Relaxed structures: P21/c Ca3WO6(010) on Pnnm RuSb2(110)

2 cells of Ca3WO6(010) on 3 of RuSb2(110), with [001] along [1-11]; the film is strained by −0.2% and −1.9% in the plane and +0.8% along its normal. The learned potential PET-MAD placed the film on the substrate, for up to three pairs of terminations. DFT then relaxed up to 6 Å on each side of the interface, with the rest of the substrate held and the rest of the film rigid, and the same atoms of each slab alone.

The interface (42 Ca, 84 O, 30 Ru, 60 Sb and 14 W atoms), relaxed in r2SCAN+rVV10:
230
Lattice="3.2012 8.9645 0 -9.6037 0 0 0 0 56" pbc="T T F"
Sb -6.402 3.891 6.824
Sb -3.2 3.891 6.824
Sb 0.001 3.891 6.824
Sb -4.799 8.887 7.768
Sb -1.598 8.887 7.768
Sb 1.603 8.887 7.768
Ru -8.003 2.451 8.453
Ru -4.802 2.451 8.453
Ru -1.601 2.451 8.453
Ru -6.402 6.933 8.54
Ru -3.201 6.933 8.54
Ru 0 6.933 8.54
Sb -4.798 4.994 9.35
Sb -1.597 4.994 9.35
Sb 1.604 4.994 9.35
Sb -6.401 1.89 10.514
Sb -3.199 1.89 10.514
Sb 0.002 1.89 10.514
Sb -6.402 8.002 10.912
Sb -3.201 8.002 10.912
Sb 0 8.002 10.912
Sb -4.802 4.89 12.18
Sb -1.601 4.89 12.18
Sb 1.601 4.89 12.18
Ru -6.403 2.922 12.966
Ru -3.201 2.922 12.966
Ru 0 2.922 12.966
Ru -4.802 7.405 12.966
Ru -1.601 7.405 12.966
Ru 1.601 7.405 12.966
Sb -8.003 0.955 13.751
Sb -4.802 0.955 13.751
Sb -1.601 0.955 13.751
Sb -6.402 6.853 15.011
Sb -3.201 6.853 15.011
Sb 0 6.853 15.011
Sb -6.403 3.994 15.372
Sb -3.201 3.994 15.372
Sb 0 3.994 15.372
Sb -8.003 0.928 16.632
Sb -4.802 0.928 16.632
Sb -1.601 0.928 16.632
Ru -8.003 3.442 17.418
Ru -4.802 3.442 17.418
Ru -1.601 3.442 17.418
Ru -6.403 7.925 17.418
Ru -3.201 7.925 17.418
Ru 0 7.925 17.418
Sb -4.802 5.957 18.203
Sb -1.601 5.957 18.203
Sb 1.601 5.957 18.203
Sb -6.403 2.891 19.463
Sb -3.201 2.891 19.463
Sb 0 2.891 19.463
Sb -6.403 0.032 19.824
Sb -3.201 0.032 19.824
Sb 0 0.032 19.824
Sb -4.802 5.93 21.084
Sb -1.601 5.93 21.084
Sb 1.601 5.93 21.084
Ru -6.403 3.962 21.87
Ru -3.201 3.962 21.87
Ru 0 3.962 21.87
Ru -4.802 8.445 21.87
Ru -1.601 8.445 21.87
Ru 1.601 8.445 21.87
Sb -8.003 1.994 22.655
Sb -4.802 1.994 22.655
Sb -1.601 1.994 22.655
Sb -3.225 7.845 23.934
Sb 0.011 7.865 23.944
Sb -6.41 7.877 23.983
Sb -3.233 4.986 24.301
Sb 0.044 5.001 24.335
Sb -6.405 5.02 24.376
Sb -4.856 1.884 25.409
Sb -1.583 1.889 25.414
Sb -8.022 1.924 25.473
Ru -3.232 0.06 26.348
Ru -1.605 4.415 26.297
Ru -3.231 8.928 26.291
Ru -0.011 0.056 26.361
Ru -4.775 4.369 26.351
Ru -8.009 4.418 26.486
Sb -1.595 6.955 26.978
Sb -4.787 7.014 27.415
Sb 1.574 7.087 27.388
Sb -3.167 2.718 27.814
Sb -6.325 2.943 27.983
Sb -0.089 2.97 27.996
O 1.52 7.378 29.479
O -5.576 3.507 29.785
O -2.117 6.109 29.859
O -8.216 1.746 30.133
Ca -6.129 8.677 30.132
Ca -2.97 0.406 30.229
O -1.925 8.712 30.348
Ca -6.498 5.429 30.354
Ca -3.363 4.079 30.564
O 1.159 4.374 30.62
O -1.08 1.397 30.9
W -2.983 7.301 30.946
Ca -6.136 1.692 31.022
W 0.199 2.855 31.001
Ca -0.037 6.19 30.953
O -4.394 6.016 31.058
O -4.298 8.542 31.529
O -1.278 3.954 31.58
O -3.863 2.288 31.975
O -6.862 6.998 32.071
O -2.167 6.906 32.504
O 0.414 8.373 32.479
O -5.971 3.955 32.617
O 0.745 2.462 32.699
Ca -1.773 1.702 33.197
O 0.567 5.789 33.206
O -5.908 1.291 33.31
Ca -4.959 6.126 33.313
Ca -7.993 0.539 33.611
W -4.802 2.829 33.59
W 1.637 7.35 33.554
Ca -1.48 5.01 33.663
O -3.629 4.325 33.858
Ca -7.811 4.002 34.028
Ca -1.393 8.483 34.026
O 2.657 8.907 33.97
O -3.581 1.742 34.622
O -6.794 6.246 34.641
O -4.21 7.711 34.931
O -1.031 3.226 34.961
O -5.77 3.246 35.22
O 0.633 7.728 35.22
O -8.358 1.778 35.515
O -1.956 6.261 35.515
Ca -3.098 3.901 36.172
O 1.091 4.381 36.21
Ca -6.299 8.384 36.172
O -2.11 8.863 36.21
Ca -3.189 0.586 36.535
W 0.013 2.829 36.533
Ca -6.39 5.068 36.535
W -3.189 7.311 36.533
O -1.065 1.277 36.855
Ca -6.481 1.752 36.897
O -4.267 5.759 36.855
Ca -0.079 6.235 36.897
O -1.217 3.879 37.554
O -4.418 8.362 37.554
O -3.803 2.409 37.853
O -7.005 6.891 37.853
O -8.609 2.411 38.147
O -2.207 6.893 38.147
O -6.019 3.879 38.444
O 0.383 8.361 38.444
O -5.868 1.277 39.141
Ca -1.678 1.752 39.101
O 0.535 5.759 39.141
Ca -4.879 6.234 39.101
Ca -7.992 0.587 39.463
W -4.788 2.827 39.464
Ca -1.589 5.069 39.463
W 1.614 7.31 39.464
Ca -7.898 3.902 39.825
O -3.71 4.379 39.787
Ca -1.496 8.384 39.825
O 2.692 8.861 39.787
O -3.558 1.776 40.483
O -6.76 6.258 40.483
O -0.971 3.247 40.779
O -4.172 7.729 40.779
O -5.77 3.246 41.078
O 0.633 7.728 41.078
O -8.358 1.778 41.373
O -1.956 6.261 41.373
Ca -3.098 3.901 42.03
Ca -6.299 8.384 42.03
O 1.091 4.381 42.069
O -2.11 8.863 42.069
Ca -3.189 0.586 42.393
W 0.013 2.829 42.391
Ca -6.39 5.068 42.393
W -3.189 7.311 42.391
O -1.065 1.277 42.713
O -4.267 5.759 42.713
Ca -6.481 1.752 42.755
Ca -0.079 6.235 42.755
O -1.217 3.879 43.412
O -4.418 8.362 43.412
O -3.803 2.409 43.711
O -7.005 6.891 43.711
O -8.609 2.411 44.005
O -2.207 6.893 44.005
O -5.99 3.87 44.254
O 0.412 8.352 44.254
Ca -1.771 1.644 44.879
Ca -4.973 6.126 44.879
O -5.905 1.271 45.043
O 0.498 5.753 45.043
Ca -8.063 0.622 45.306
Ca -1.66 5.104 45.306
W -4.787 2.813 45.363
W 1.615 7.295 45.363
Ca -7.793 3.969 45.653
O -3.724 4.356 45.709
Ca -1.39 8.451 45.653
O 2.679 8.838 45.709
O -3.597 1.694 46.349
O -6.798 6.176 46.349
O -0.964 3.184 46.402
O -4.166 7.667 46.402
O -5.831 3.295 46.859
O 0.571 7.777 46.859
O -8.396 1.643 47.371
O -1.993 6.125 47.371
W -0.169 2.827 47.975
O 1.258 4.095 48.028
W -3.371 7.309 47.975
O -1.943 8.577 48.028
Ca -3.267 3.912 48.11
Ca -6.468 8.394 48.11
Ca -6.295 1.596 48.439
Ca 0.107 6.079 48.439
Ca -3.204 0.685 48.504
Ca -6.405 5.168 48.504
O -1.05 1.379 48.696
O -4.251 5.861 48.696
O -1.066 3.997 49.05
O -4.267 8.479 49.05
O -4.393 2.368 49.164
O 2.009 6.85 49.164

The strained slab of P21/c Ca3WO6(010) alone (42 Ca, 84 O and 14 W atoms), relaxed in r2SCAN+rVV10:
140
Lattice="3.2012 8.9645 0 -9.6037 0 0 0 0 33.6" pbc="T T F"
O -5.204 3.274 7.119
O 1.198 7.757 7.119
O -8.503 1.624 7.239
O -2.1 6.107 7.239
O 1.053 4.262 7.572
O -2.149 8.745 7.572
Ca -3.188 0.47 7.756
Ca -3.289 4.038 7.799
Ca -6.389 4.952 7.756
Ca -6.491 8.52 7.799
O -1.248 1.55 8.198
Ca -6.318 1.733 8.178
O -4.449 6.032 8.198
Ca 0.084 6.215 8.178
W 0.185 2.807 8.289
W -3.016 7.289 8.289
O -1.197 3.976 8.924
O -4.398 8.457 8.924
O -3.757 2.347 9.402
O -6.959 6.829 9.402
O -8.635 2.447 9.865
O -6.003 3.945 9.915
O -2.232 6.929 9.865
O 0.399 8.427 9.915
O -5.864 1.286 10.563
Ca -1.795 1.679 10.597
O 0.538 5.768 10.563
Ca -4.997 6.161 10.597
W -4.797 2.831 10.903
W 1.605 7.313 10.903
Ca -7.926 0.535 10.966
Ca -1.524 5.017 10.967
O -3.687 4.377 11.216
O 2.715 8.859 11.216
Ca -7.815 3.995 11.383
Ca -1.412 8.477 11.383
O -3.597 1.769 12.002
O -6.799 6.251 12.002
O -1.011 3.22 12.27
O -4.212 7.702 12.27
O -5.779 3.237 12.556
O 0.623 7.72 12.556
O -8.368 1.77 12.852
O -1.965 6.252 12.852
Ca -3.107 3.893 13.509
O 1.081 4.372 13.547
Ca -6.309 8.375 13.509
O -2.12 8.855 13.547
Ca -3.198 0.578 13.871
W 0.003 2.82 13.87
Ca -6.4 5.06 13.871
W -3.198 7.303 13.87
O -1.075 1.269 14.192
Ca -6.491 1.744 14.234
O -4.276 5.751 14.192
Ca -0.089 6.226 14.234
O -1.227 3.871 14.891
O -4.428 8.353 14.891
O -3.813 2.401 15.189
O -7.014 6.883 15.189
O -8.619 2.402 15.484
O -2.216 6.885 15.484
O -6.029 3.871 15.78
O 0.373 8.353 15.78
Ca -1.688 1.744 16.438
Ca -4.889 6.226 16.438
O -5.878 1.269 16.478
O 0.525 5.751 16.478
Ca -8.002 0.579 16.8
W -4.798 2.819 16.801
Ca -1.599 5.061 16.8
W 1.604 7.301 16.801
O -3.72 4.37 17.124
O 2.683 8.853 17.124
Ca -7.908 3.893 17.162
Ca -1.505 8.376 17.162
O -3.568 1.768 17.82
O -6.769 6.25 17.82
O -0.981 3.238 18.116
O -4.182 7.721 18.116
O -5.779 3.237 18.415
O 0.623 7.72 18.415
O -8.368 1.77 18.71
O -1.965 6.252 18.71
Ca -3.107 3.893 19.367
O 1.081 4.372 19.405
Ca -6.309 8.375 19.367
O -2.12 8.855 19.405
Ca -3.198 0.578 19.73
W 0.003 2.82 19.728
Ca -6.4 5.06 19.73
W -3.198 7.303 19.728
O -1.075 1.269 20.05
O -4.276 5.751 20.05
Ca -6.491 1.744 20.092
Ca -0.089 6.226 20.092
O -1.227 3.871 20.749
O -4.428 8.353 20.749
O -3.813 2.401 21.048
O -7.014 6.883 21.048
O -8.619 2.402 21.342
O -2.216 6.885 21.342
O -6 3.861 21.59
O 0.403 8.344 21.59
Ca -1.781 1.635 22.215
Ca -4.982 6.118 22.215
O -5.914 1.262 22.38
O 0.488 5.745 22.38
Ca -8.073 0.614 22.643
Ca -1.67 5.096 22.643
W -4.797 2.805 22.7
W 1.606 7.287 22.7
Ca -7.803 3.96 22.99
O -3.733 4.347 23.046
Ca -1.4 8.443 22.99
O 2.669 8.829 23.046
O -3.606 1.686 23.686
O -0.974 3.176 23.739
O -6.808 6.168 23.686
O -4.176 7.658 23.739
O -5.841 3.287 24.196
O 0.561 7.769 24.196
O -8.406 1.634 24.708
O -2.003 6.117 24.708
W -0.179 2.819 25.311
W -3.38 7.301 25.311
Ca -3.277 3.904 25.447
O 1.248 4.086 25.365
Ca -6.478 8.386 25.447
O -1.953 8.568 25.365
Ca -3.214 0.677 25.841
Ca -6.305 1.588 25.775
Ca -6.415 5.159 25.841
Ca 0.097 6.07 25.775
O -1.06 1.37 26.033
O -4.261 5.853 26.033
O -1.076 3.989 26.387
O -4.277 8.471 26.387
O -4.403 2.359 26.501
O 1.999 6.841 26.501

The interface (42 Ca, 84 O, 30 Ru, 60 Sb and 14 W atoms), relaxed in r2SCAN+rVV10:
230
Lattice="3.2012 8.9645 0 -9.6037 0 0 0 0 56" pbc="T T F"
Sb -6.402 3.891 6.523
Sb -3.2 3.891 6.523
Sb 0.001 3.891 6.523
Sb -4.799 8.887 7.467
Sb -1.598 8.887 7.467
Sb 1.603 8.887 7.467
Ru -8.003 2.451 8.152
Ru -4.802 2.451 8.152
Ru -1.601 2.451 8.152
Ru -6.402 6.933 8.239
Ru -3.201 6.933 8.239
Ru 0 6.933 8.239
Sb -4.798 4.994 9.049
Sb -1.597 4.994 9.049
Sb 1.604 4.994 9.049
Sb -6.401 1.89 10.213
Sb -3.199 1.89 10.213
Sb 0.002 1.89 10.213
Sb -6.402 8.002 10.611
Sb -3.201 8.002 10.611
Sb 0 8.002 10.611
Sb -4.802 4.89 11.879
Sb -1.601 4.89 11.879
Sb 1.601 4.89 11.879
Ru -6.403 2.922 12.665
Ru -3.201 2.922 12.665
Ru 0 2.922 12.665
Ru -4.802 7.405 12.665
Ru -1.601 7.405 12.665
Ru 1.601 7.405 12.665
Sb -8.003 0.955 13.45
Sb -4.802 0.955 13.45
Sb -1.601 0.955 13.45
Sb -6.402 6.853 14.71
Sb -3.201 6.853 14.71
Sb 0 6.853 14.71
Sb -6.403 3.994 15.071
Sb -3.201 3.994 15.071
Sb 0 3.994 15.071
Sb -8.003 0.928 16.331
Sb -4.802 0.928 16.331
Sb -1.601 0.928 16.331
Ru -8.003 3.442 17.117
Ru -4.802 3.442 17.117
Ru -1.601 3.442 17.117
Ru -6.403 7.925 17.117
Ru -3.201 7.925 17.117
Ru 0 7.925 17.117
Sb -4.802 5.957 17.902
Sb -1.601 5.957 17.902
Sb 1.601 5.957 17.902
Sb -6.403 2.891 19.162
Sb -3.201 2.891 19.162
Sb 0 2.891 19.162
Sb -6.403 0.032 19.523
Sb -3.201 0.032 19.523
Sb 0 0.032 19.523
Sb -4.802 5.93 20.783
Sb -1.601 5.93 20.783
Sb 1.601 5.93 20.783
Ru -6.403 3.962 21.569
Ru -3.201 3.962 21.569
Ru 0 3.962 21.569
Ru -4.802 8.445 21.569
Ru -1.601 8.445 21.569
Ru 1.601 8.445 21.569
Sb -8.003 1.994 22.354
Sb -4.802 1.994 22.354
Sb -1.601 1.994 22.354
Sb -3.196 7.836 23.601
Sb 0.003 7.833 23.608
Sb -6.412 7.873 23.643
Sb -6.439 5.008 24.021
Sb -3.204 4.991 24.006
Sb 0.009 4.984 24.036
Sb -1.672 1.875 25.116
Sb -7.904 1.898 25.168
Sb -4.825 1.939 25.216
Ru -3.146 8.877 25.928
Ru -0.017 8.902 25.916
Ru -0.006 0.026 25.997
Ru -1.638 4.414 26.036
Ru -7.984 4.443 26.094
Ru -4.828 4.497 26.05
Sb -4.788 7.006 26.768
Sb -1.563 6.965 26.852
Sb 1.574 7.036 27.045
Sb -0.009 2.828 27.465
Sb -3.278 3.276 27.762
Sb -6.383 3.574 28.109
O -4.296 7.182 28.836
O -0.121 3.472 29.418
O -2.936 4.424 29.538
O -9.287 0.325 29.652
Ca 1.277 5.445 30.133
Ca -2.153 6.796 30.058
Ca -4.71 1.273 30.29
O -2.442 1.894 30.296
O -6.406 6.678 30.436
W -5.062 7.971 30.372
O -6.76 0.294 30.566
Ca -8.159 2.143 30.58
W -1.665 3.526 30.753
Ca -4.973 4.808 30.851
Ca 1.651 8.824 30.894
O -0.841 5.282 31.015
O -3.859 6.804 31.474
O -0.958 8.395 31.604
O -0.383 2.722 31.85
O -7.485 4.045 31.776
O -5.309 2.491 32.182
O -2.785 3.904 32.182
O -5.737 8.616 32.157
O 1.131 6.912 32.347
Ca -6.474 0.025 32.897
O -2.196 0.566 33.034
Ca 0.071 4.71 33.099
O -5.411 5.05 33.106
W -0.096 7.993 33.334
W -6.495 3.506 33.357
Ca -3.308 5.749 33.404
Ca -0.14 1.29 33.493
O -7.555 1.938 33.594
Ca -3.476 2.354 33.731
O -1.222 6.516 33.705
Ca -6.541 6.96 33.666
O -4.543 0.159 34.268
O -7.712 4.505 34.427
O -0.652 3.122 34.735
O -3.896 7.57 34.689
O -5.517 3.079 34.973
O 0.886 7.561 34.973
O -9.331 0.064 35.269
O -2.929 4.546 35.269
Ca -8.189 2.423 35.925
Ca -1.786 6.906 35.925
O -2.774 1.944 35.964
O -5.975 6.426 35.964
Ca -4.897 1.256 36.288
W -1.696 3.496 36.287
Ca 1.506 5.739 36.288
W -4.897 7.978 36.287
O -7.02 0.565 36.608
O -0.618 5.048 36.608
Ca -1.604 0.09 36.65
Ca -4.805 4.572 36.65
O -0.466 2.445 37.308
O -3.667 6.928 37.308
O -7.483 3.916 37.606
O -1.081 8.398 37.606
O -2.677 3.914 37.901
O -5.879 8.396 37.901
O -5.267 2.446 38.197
O 1.135 6.928 38.197
Ca -6.407 0.09 38.855
O -2.217 0.565 38.894
Ca -0.005 4.573 38.855
O -5.419 5.048 38.894
Ca -0.093 1.255 39.217
W -6.498 3.497 39.218
Ca -3.295 5.738 39.217
W -0.096 7.98 39.218
O -7.577 1.946 39.541
O -1.174 6.428 39.541
Ca -3.389 2.423 39.579
Ca -6.59 6.905 39.579
O -4.527 0.066 40.237
O -7.728 4.548 40.237
O -0.712 3.078 40.532
O -3.913 7.56 40.532
O -5.517 3.079 40.831
O 0.886 7.561 40.831
O -9.331 0.064 41.127
O -2.929 4.546 41.127
O -2.774 1.944 41.822
Ca -8.189 2.423 41.784
O -5.975 6.426 41.822
Ca -1.786 6.906 41.784
Ca -4.897 1.256 42.147
W -1.696 3.496 42.145
Ca 1.506 5.739 42.147
W -4.897 7.978 42.145
Ca -1.604 0.09 42.509
O -7.02 0.565 42.467
Ca -4.805 4.572 42.509
O -0.618 5.048 42.467
O -0.466 2.445 43.166
O -3.667 6.928 43.166
O -7.483 3.916 43.464
O -1.081 8.398 43.464
O -2.677 3.914 43.759
O -5.879 8.396 43.759
O -5.22 2.466 44.124
O 1.182 6.948 44.124
Ca -0.073 4.473 44.744
Ca -3.274 8.956 44.744
O -2.251 0.554 44.769
O -5.452 5.037 44.769
Ca -0.109 1.232 45.011
Ca -3.31 5.714 45.011
W -6.503 3.482 45.067
W -0.101 7.964 45.067
O -7.559 1.905 45.318
O -1.157 6.387 45.318
Ca -3.212 2.501 45.509
Ca -6.413 6.983 45.509
O -7.823 4.441 46.142
O -1.421 8.923 46.142
O -0.806 2.94 46.34
O -4.007 7.422 46.34
O -5.628 3.13 46.799
O 0.774 7.613 46.799
O -9.254 0.061 46.866
O -2.852 4.543 46.866
Ca -8.351 2.266 47.446
Ca -1.949 6.748 47.446
O -2.893 1.904 47.717
O -6.094 6.387 47.717
Ca -5.012 1.302 47.852
Ca 1.39 5.784 47.852
Ca -1.397 0.331 48.182
W -1.718 3.51 48.172
Ca -4.598 4.813 48.182
W -4.919 7.992 48.172
O -7.052 0.579 48.338
O -0.649 5.061 48.338
O -0.491 2.37 48.916
O -3.692 6.853 48.916
O -2.935 3.843 49.436
O -6.136 8.325 49.436

The strained slab of P21/c Ca3WO6(010) alone (42 Ca, 84 O and 14 W atoms), relaxed in r2SCAN+rVV10:
140
Lattice="3.2012 8.9645 0 -9.6037 0 0 0 0 33.6" pbc="T T F"
O -0.523 3.179 6.59
O -3.719 7.667 6.595
O -9.348 0.184 7.118
O -2.946 4.667 7.118
O -2.792 1.971 7.719
O -5.991 6.453 7.717
Ca -8.442 2.223 7.824
Ca -2.039 6.703 7.829
W -1.724 3.519 7.867
W -4.925 8.002 7.869
Ca -4.844 1.247 8.147
Ca 1.562 5.729 8.148
O -6.957 0.647 8.321
O -0.551 5.126 8.317
Ca -1.488 0.281 8.579
Ca -4.689 4.763 8.579
O -0.574 2.49 9.163
O -7.414 3.908 9.212
O -3.775 6.973 9.165
O -1.016 8.392 9.215
O -2.629 4.087 9.694
O -5.832 8.567 9.694
O -5.223 2.584 9.872
O 1.178 7.067 9.871
Ca -6.617 0.05 10.517
Ca -0.217 4.532 10.515
O -2.266 0.638 10.707
O -5.467 5.12 10.707
Ca -0.121 1.316 11.014
W -6.533 3.55 10.951
Ca -3.323 5.799 11.015
W -0.131 8.033 10.952
O -7.585 1.998 11.251
Ca -3.375 2.543 11.269
O -1.183 6.48 11.251
Ca -6.578 7.024 11.269
O -4.615 0.1 11.878
O -7.817 4.583 11.876
O -0.725 3.112 12.296
O -3.926 7.594 12.296
O -5.555 3.112 12.554
O 0.847 7.594 12.554
O -9.37 0.097 12.849
O -2.967 4.579 12.849
O -2.813 1.977 13.544
Ca -8.227 2.456 13.506
O -6.014 6.459 13.544
Ca -1.825 6.939 13.506
Ca -4.935 1.289 13.869
W -1.734 3.529 13.868
Ca 1.467 5.772 13.869
W -4.936 8.011 13.868
Ca -1.643 0.123 14.231
O -7.059 0.598 14.189
Ca -4.844 4.605 14.231
O -0.656 5.081 14.189
O -0.505 2.478 14.888
O -3.706 6.961 14.888
O -7.522 3.949 15.187
O -1.119 8.431 15.187
O -2.716 3.947 15.481
O -5.917 8.429 15.481
O -5.306 2.479 15.778
O 1.096 6.961 15.778
Ca -6.446 0.123 16.435
Ca -0.044 4.606 16.435
O -2.256 0.598 16.475
O -5.457 5.081 16.475
Ca -0.132 1.288 16.797
W -6.537 3.53 16.799
Ca -3.333 5.771 16.797
W -0.134 8.013 16.799
O -7.615 1.979 17.122
O -1.213 6.461 17.122
Ca -3.427 2.456 17.16
Ca -6.628 6.938 17.16
O -4.566 0.099 17.818
O -7.767 4.581 17.818
O -0.75 3.111 18.113
O -3.952 7.593 18.113
O -5.555 3.112 18.412
O 0.847 7.594 18.412
O -9.37 0.097 18.708
O -2.967 4.579 18.708
O -2.813 1.977 19.403
Ca -8.227 2.456 19.365
O -6.014 6.459 19.403
Ca -1.825 6.939 19.365
Ca -4.935 1.289 19.727
W -1.734 3.529 19.726
Ca 1.467 5.772 19.727
W -4.936 8.011 19.726
O -7.059 0.598 20.047
O -0.656 5.081 20.047
Ca -1.643 0.123 20.09
Ca -4.844 4.605 20.09
O -0.505 2.478 20.747
O -3.706 6.961 20.747
O -7.522 3.949 21.045
O -1.119 8.431 21.045
O -2.716 3.947 21.34
O -5.917 8.429 21.34
O -5.259 2.499 21.704
O 1.144 6.981 21.704
Ca -6.514 0.024 22.325
Ca -0.112 4.506 22.325
O -2.29 0.588 22.35
O -5.491 5.07 22.35
Ca -0.147 1.265 22.592
W -6.542 3.515 22.648
Ca -3.349 5.747 22.592
W -0.14 7.997 22.648
O -7.598 1.938 22.898
O -1.196 6.42 22.898
Ca -3.25 2.534 23.09
Ca -6.451 7.016 23.09
O -7.862 4.474 23.722
O -1.459 8.956 23.722
O -0.845 2.973 23.921
O -4.046 7.455 23.921
O -9.293 0.094 24.447
O -5.667 3.163 24.38
O -2.89 4.576 24.447
O 0.735 7.646 24.38
Ca -8.39 2.299 25.027
Ca -1.987 6.781 25.027
O -2.932 1.937 25.298
O -6.133 6.42 25.298
Ca -5.051 1.335 25.433
Ca 1.351 5.817 25.433
Ca -1.435 0.364 25.763
W -1.756 3.543 25.753
Ca -4.636 4.846 25.763
W -4.958 8.025 25.753
O -7.09 0.612 25.919
O -0.688 5.094 25.919
O -0.53 2.403 26.497
O -3.731 6.886 26.497
O -2.974 3.876 27.017
O -6.175 8.358 27.017
